Relaxed structures: Im-3m Nb(100) on P41212 TeO2(101)

4 cells of Nb(100) on 1 of TeO2(101), with [01-1] along [010]; the film is strained by +2.5% and −3.7% in the plane and +1.0% along its normal. The learned potential PET-MAD placed the film on the substrate, for up to three pairs of terminations. DFT then relaxed up to 6 Å on each side of the interface, with the rest of the substrate held and the rest of the film rigid, and the same atoms of each slab alone.

The interface (Nb28O40Te20), relaxed in r2SCAN+rVV10:
88
Lattice="4.7759 0 0 0 8.9761 0 0 0 44.8" pbc="T T F"
O 3.868 0.232 7.092
Te 4.733 7.467 7.194
O 0.721 5.413 7.335
O 4.028 2.971 7.593
Te 2.676 1.696 7.922
O 3.372 6.709 8.272
O 1.035 8.15 8.681
Te 0.17 4.393 8.817
O 1.564 3.124 9.073
O 3.112 1.051 9.66
O 1.621 5.573 9.964
Te 2.272 7.318 9.955
Te 4.685 1.395 11.104
O 4.13 3.183 11.316
O 0.658 7.744 11.265
O 3.628 5.796 11.823
Te 2.497 4.29 12.125
O 3.543 0.507 12.328
O 1.155 1.86 12.748
Te 0.109 7.053 12.951
O 1.233 5.567 13.239
O 3.044 3.693 13.827
O 1.731 8.14 13.762
Te 2.279 0.957 13.962
Te 4.667 3.952 15.158
O 0.656 1.215 15.293
O 4.119 5.744 15.358
O 3.62 8.317 15.882
Te 2.497 6.831 16.169
O 3.543 3.049 16.372
O 1.155 4.401 16.792
Te 0.109 0.618 16.995
O 1.233 8.109 17.282
O 1.731 1.705 17.805
O 3.044 6.234 17.871
Te 2.279 3.498 18.006
Te 4.667 6.493 19.202
O 0.656 3.756 19.337
O 4.119 8.285 19.402
O 3.62 1.882 19.925
Te 2.497 0.396 20.213
O 3.543 5.59 20.416
O 1.155 6.942 20.836
Te 0.102 3.192 21.046
O 1.233 1.719 21.382
O 1.712 4.274 21.832
O 3.041 8.733 21.896
Te 2.317 6.04 22.039
Te 4.698 0.132 23.243
O 3.77 1.857 23.412
O 1.084 6.265 23.743
O 3.8 4.391 23.937
Te 2.295 2.652 24.356
O 3.805 8.162 24.513
O 1.263 1.055 24.585
Te 4.523 5.756 24.972
O 2.983 2.46 26.19
O 0.805 4.518 26.167
Te 1.641 7.99 26.61
O 3.711 5.497 27.629
Nb 4.204 3.387 27.733
Nb 1.928 1.506 27.784
Nb 1.726 5.412 27.865
Nb 4.035 7.7 28.035
Nb 4.104 1.115 29.561
Nb 1.671 7.826 29.615
Nb 1.739 3.363 29.67
Nb 4.119 5.553 29.753
Nb 1.712 1.089 31.261
Nb 4.11 3.306 31.291
Nb 1.723 5.587 31.323
Nb 4.092 7.849 31.273
Nb 4.095 1.087 32.939
Nb 1.707 3.331 32.939
Nb 4.095 5.575 32.939
Nb 1.707 7.819 32.939
Nb 1.708 1.088 34.617
Nb 4.096 3.332 34.617
Nb 1.708 5.576 34.617
Nb 4.096 7.82 34.617
Nb 4.094 1.084 36.284
Nb 1.706 3.328 36.284
Nb 4.094 5.572 36.284
Nb 1.706 7.816 36.284
Nb 1.705 1.08 37.774
Nb 4.093 3.324 37.774
Nb 1.705 5.569 37.774
Nb 4.093 7.812 37.774

The strained slab of Im-3m Nb(100) alone (Nb28), relaxed in r2SCAN+rVV10:
28
Lattice="4.7759 0 0 0 8.9761 0 0 0 23.04" pbc="T T F"
Nb 1.718 1.145 6.689
Nb 4.106 3.389 6.689
Nb 1.718 5.633 6.689
Nb 4.106 7.877 6.689
Nb 4.105 1.147 8.197
Nb 1.717 3.391 8.197
Nb 4.105 5.635 8.197
Nb 1.717 7.879 8.197
Nb 1.717 1.147 9.844
Nb 4.105 3.391 9.844
Nb 1.717 5.635 9.844
Nb 4.105 7.879 9.844
Nb 4.106 1.148 11.517
Nb 1.718 3.392 11.517
Nb 4.106 5.636 11.517
Nb 1.718 7.88 11.517
Nb 1.719 1.149 13.195
Nb 4.107 3.393 13.195
Nb 1.719 5.637 13.195
Nb 4.107 7.881 13.195
Nb 4.105 1.145 14.862
Nb 1.717 3.389 14.862
Nb 4.105 5.633 14.862
Nb 1.717 7.877 14.862
Nb 1.716 1.142 16.352
Nb 4.104 3.386 16.352
Nb 1.716 5.63 16.352
Nb 4.104 7.874 16.352
